Relaxed structures from a DFT study of the reaction O-Ru(C5H5)* + HCOOH → O-Ru(O2CH)* + CpH (co-reactant's ligand exchange; following O-H* + RuCp2 → O-Ru(C5H5)* + CpH; the grafted Ru is bonded to one O and one OH of the surface) on α-cristobalite SiO2(101) with 4.9 single silanols per nm²

They can include metastable forms and reference structures, such as a clean host or a free molecule. Learned potentials proposed many of the starting structures, and made any amorphous part.

A slab (CH16O66RuSi32, net moment 2 μB), relaxed in r2SCAN+rVV10 with the first 40 atoms held:
116
Lattice="12.8567 0 0 -2.0524 12.6918 0 0 0 25" pbc="T T F"
H 7.08 2.814 6
H 3.353 5.987 6
H -0.375 9.16 6
H 8.755 12.333 6
H 1.73 0.184 6.474
H 10.859 3.357 6.474
H 7.132 6.53 6.474
H 3.405 9.703 6.474
O 5.86 1.102 7.332
O 2.133 4.275 7.332
O 11.262 7.448 7.332
O 7.535 10.621 7.332
Si 6.589 2.542 7.355
Si 2.862 5.715 7.355
Si -0.866 8.888 7.355
Si 8.264 12.061 7.355
Si 2.254 0.294 7.843
O 9.266 0.518 7.774
Si 11.383 3.467 7.843
O 5.539 3.691 7.774
Si 7.656 6.64 7.843
O 1.812 6.864 7.774
Si 3.929 9.813 7.843
O 10.942 10.037 7.774
O 0 2.816 7.898
O 9.129 5.989 7.898
O 5.402 9.162 7.898
O 1.675 12.335 7.898
Si 5.232 0.017 8.345
O 2.383 1.84 8.29
Si 1.505 3.19 8.345
O 11.512 5.013 8.29
Si 10.634 6.363 8.345
O 7.785 8.186 8.29
Si 6.907 9.536 8.345
O 4.058 11.358 8.29
O 7.806 2.577 8.414
O 4.078 5.75 8.414
O 0.351 8.923 8.414
O 9.48 12.096 8.414
Si 9.109 1.72 8.848
Si 1.643 8.067 8.835
O 10.407 2.678 8.862
Si 5.377 4.893 8.857
O 6.679 5.849 8.864
O 2.954 9.011 8.871
Si 10.783 11.238 8.854
O -0.774 12.196 8.861
O 5.244 0.609 9.847
O 1.553 3.848 9.815
O 10.625 7.006 9.829
O 6.963 10.151 9.833
O 8.94 1.13 10.339
O 1.357 7.473 10.309
O 5.185 4.351 10.367
O 10.626 10.662 10.355
O 0.134 2.152 11.205
Si 4.616 0.393 11.316
Si 0.895 3.577 11.258
O 9.228 5.385 11.336
Si 10.019 6.795 11.312
O 5.516 8.521 11.295
Si 6.304 9.94 11.283
O 1.74 11.69 11.363
O 3.627 1.625 11.643
O -0.142 4.762 11.604
O 5.292 11.168 11.556
O 9.034 8.012 11.701
Si 1.937 7.591 11.797
Si 9.457 1.367 11.857
Si 5.695 4.529 11.898
O 3.421 6.968 11.852
Si -1.741 10.878 11.887
O 10.928 0.746 12.089
O 7.161 3.897 12.08
O -0.286 10.216 12.146
O 9.562 2.934 12.206
O 2.115 9.174 12.202
O -1.582 12.447 12.241
Si 12.473 1.12 12.348
O 5.804 6.095 12.321
Si 4.901 7.422 12.308
O 5.8 0.408 12.42
O 2.054 3.602 12.386
Si 8.695 4.285 12.405
O 11.234 6.8 12.382
O 7.434 9.966 12.435
Si 1.251 10.595 12.458
Si 5.101 12.278 12.727
O 8.416 0.587 12.815
Si 3.378 2.759 12.773
Si -0.353 5.88 12.759
O 0.961 6.84 12.832
Si 8.786 9.146 12.835
O 10.036 10.173 12.849
O 4.649 3.753 12.857
O -0.18 1.819 13.807
O 4.736 8.102 13.793
O 8.789 4.833 13.919
O 1.734 10.913 13.952
Ru 3.156 9.488 14.079
H 0.709 1.755 14.182
O 3.008 2.078 14.203
O -0.683 5.175 14.179
O 4.891 11.522 14.151
H -0.42 4.255 14.296
H 9.638 5.126 14.265
O 8.588 8.456 14.274
H 5.444 8.509 14.441
H 3.575 1.382 14.549
H 5.649 11.046 14.518
H 7.913 8.779 14.884
O 6.004 9.266 15.551
O 3.838 9.692 16.014
C 5.05 9.568 16.328
H 5.287 9.756 17.384

A slab (CH16O66RuSi32), relaxed in r2SCAN+rVV10 with the first 40 atoms held:
116
Lattice="12.8567 0 0 -2.0524 12.6918 0 0 0 25" pbc="T T F"
H 7.08 2.814 6
H 3.353 5.987 6
H -0.375 9.16 6
H 8.755 12.333 6
H 1.73 0.184 6.474
H 10.859 3.357 6.474
H 7.132 6.53 6.474
H 3.405 9.703 6.474
O 5.86 1.102 7.332
O 2.133 4.275 7.332
O 11.262 7.448 7.332
O 7.535 10.621 7.332
Si 6.589 2.542 7.355
Si 2.862 5.715 7.355
Si -0.866 8.888 7.355
Si 8.264 12.061 7.355
Si 2.254 0.295 7.843
O 9.267 0.518 7.774
Si 11.383 3.467 7.843
O 5.539 3.691 7.774
Si 7.656 6.64 7.843
O 1.812 6.864 7.774
Si 3.929 9.813 7.843
O 10.941 10.037 7.774
O 0 2.816 7.898
O 9.129 5.989 7.898
O 5.402 9.162 7.898
O 1.675 12.335 7.898
Si 5.232 0.017 8.345
O 2.383 1.84 8.29
Si 1.505 3.19 8.345
O 11.512 5.013 8.29
Si 10.634 6.363 8.345
O 7.785 8.186 8.29
Si 6.907 9.536 8.345
O 4.058 11.358 8.29
O 7.806 2.577 8.414
O 4.078 5.75 8.414
O 0.351 8.923 8.414
O 9.481 12.096 8.414
Si 9.1 1.719 8.845
Si 5.38 4.894 8.846
O 10.408 2.669 8.865
O 6.681 5.849 8.864
Si 1.648 8.065 8.859
O 2.955 9.015 8.863
Si 10.778 11.239 8.856
O -0.774 12.193 8.864
O 5.282 0.647 9.825
O 1.569 3.791 9.847
O 10.668 7.003 9.824
O 6.907 10.168 9.831
O 8.841 1.147 10.328
O 5.205 4.308 10.342
O 1.442 7.506 10.362
O 10.57 10.687 10.361
O 0.059 2.126 11.195
O 9.227 5.32 11.221
O 1.801 11.614 11.202
Si 4.624 0.339 11.259
Si 0.887 3.51 11.278
Si 10.015 6.736 11.269
O 5.491 8.506 11.285
Si 6.27 9.926 11.293
O 3.571 1.534 11.577
O -0.094 4.738 11.625
O 9.001 7.935 11.629
O 5.258 11.129 11.663
Si 9.38 1.335 11.838
Si 5.701 4.524 11.865
Si 1.928 7.691 11.901
Si 11.063 10.872 11.894
O 10.836 0.66 11.956
O 7.167 3.91 12.126
O 3.402 7.061 12.092
O -0.316 10.267 12.083
O 9.554 2.896 12.223
Si 12.342 1.105 12.32
O 5.783 6.078 12.264
O 2.035 9.243 12.32
O -1.709 12.429 12.331
O 5.763 0.4 12.401
O 2.023 3.428 12.45
Si 8.722 4.273 12.356
O 11.181 6.721 12.388
Si 4.935 7.453 12.391
O 7.457 9.934 12.389
Si 1.226 10.644 12.386
Si 3.418 2.67 12.696
O 8.357 0.598 12.841
O 4.646 3.707 12.797
Si -0.356 5.862 12.762
Si 8.766 9.068 12.765
Si 5.054 12.269 12.803
O 0.901 6.872 12.852
O 10.038 10.065 12.854
O 12.434 1.904 13.733
O 8.949 4.944 13.825
O 1.483 11.344 13.809
O 5.064 8.079 13.879
O 3.43 1.904 14.19
H -0.442 4.18 14.221
H 9.858 4.921 14.156
O -0.702 5.109 14.165
H 5.948 8.282 14.207
O 8.436 8.364 14.194
H 8.737 7.458 14.321
O 4.923 11.654 14.29
H -0.108 1.379 14.489
H 4.184 11.061 14.458
H 4.207 2.154 14.705
Ru 0.707 12.67 14.943
O 0.849 0.288 15.472
O -0.276 11.087 15.919
C -1.297 11.794 15.988
H 10.623 11.464 16.444

A slab (CH16O66RuSi32, net moment 2 μB), relaxed in r2SCAN+rVV10 with the first 40 atoms held:
116
Lattice="12.8567 0 0 -2.0524 12.6918 0 0 0 25" pbc="T T F"
H 7.08 2.814 6
H 3.353 5.987 6
H -0.375 9.16 6
H 8.755 12.333 6
H 1.73 0.184 6.474
H 10.859 3.357 6.474
H 7.132 6.53 6.474
H 3.405 9.703 6.474
O 5.86 1.102 7.332
O 2.133 4.275 7.332
O 11.262 7.448 7.332
O 7.535 10.621 7.332
Si 6.589 2.542 7.355
Si 2.862 5.715 7.355
Si -0.866 8.888 7.355
Si 8.264 12.061 7.355
Si 2.254 0.295 7.843
O 9.267 0.518 7.774
Si 11.383 3.467 7.843
O 5.539 3.691 7.774
Si 7.656 6.64 7.843
O 1.812 6.864 7.774
Si 3.929 9.813 7.843
O 10.941 10.037 7.774
O 0 2.816 7.898
O 9.129 5.989 7.898
O 5.402 9.162 7.898
O 1.675 12.335 7.898
Si 5.232 0.017 8.345
O 2.383 1.84 8.29
Si 1.505 3.19 8.345
O 11.512 5.013 8.29
Si 10.634 6.363 8.345
O 7.785 8.186 8.29
Si 6.907 9.536 8.345
O 4.058 11.358 8.29
O 7.806 2.577 8.414
O 4.078 5.75 8.414
O 0.351 8.923 8.414
O 9.481 12.096 8.414
Si 9.099 1.718 8.846
Si 5.379 4.892 8.849
O 10.408 2.668 8.865
O 6.68 5.848 8.865
Si 1.648 8.064 8.858
O 2.955 9.015 8.864
Si 10.781 11.242 8.859
O -0.772 12.195 8.863
O 5.288 0.665 9.812
O 1.562 3.797 9.843
O 10.662 7.001 9.825
O 6.898 10.162 9.835
O 8.843 1.138 10.328
O 5.201 4.301 10.345
O 1.436 7.497 10.357
O 10.592 10.734 10.384
Si 4.629 0.349 11.241
O 0.068 2.113 11.193
O 9.221 5.32 11.23
O 1.836 11.608 11.185
Si 0.878 3.512 11.271
Si 10.009 6.737 11.272
O 5.502 8.501 11.317
Si 6.269 9.928 11.304
O 3.552 1.53 11.541
O -0.114 4.728 11.62
O 9.001 7.941 11.632
O 5.256 11.131 11.672
Si 9.377 1.325 11.84
Si 5.696 4.505 11.872
Si 1.928 7.673 11.894
Si 11.085 10.894 11.923
O 10.839 0.654 11.961
O 7.165 3.896 12.127
O 3.401 7.041 12.074
O -0.285 10.315 12.108
O 9.551 2.888 12.217
Si 12.331 1.127 12.336
O 5.773 6.058 12.275
O 2.039 9.224 12.314
O 5.775 0.446 12.369
O 2.021 3.438 12.433
Si 8.719 4.265 12.359
O 11.179 6.723 12.388
Si 4.93 7.436 12.403
O 7.469 9.952 12.389
Si 1.278 10.647 12.388
O -1.708 12.451 12.417
Si 3.404 2.657 12.672
O 8.366 0.58 12.849
O 4.646 3.669 12.802
Si -0.364 5.855 12.76
O 0.901 6.855 12.845
Si 8.774 9.079 12.766
Si 5.035 12.282 12.801
O 10.053 10.066 12.851
O 12.406 1.983 13.716
O 8.946 4.924 13.831
O 1.608 11.38 13.787
O 5.027 8.038 13.901
O 3.325 1.828 14.133
H -0.468 4.165 14.202
H 9.857 4.909 14.159
O -0.709 5.101 14.161
H 5.893 8.295 14.235
O 8.439 8.385 14.198
H 8.765 7.493 14.35
O 4.819 11.677 14.281
H 3.948 11.292 14.44
H -0.224 1.516 14.543
Ru 0.325 12.615 14.574
H 4.063 1.999 14.727
O -0.857 11.157 15.421
O 0.646 0.546 15.69
C -1.664 12.005 15.885
H 10.303 11.691 16.439
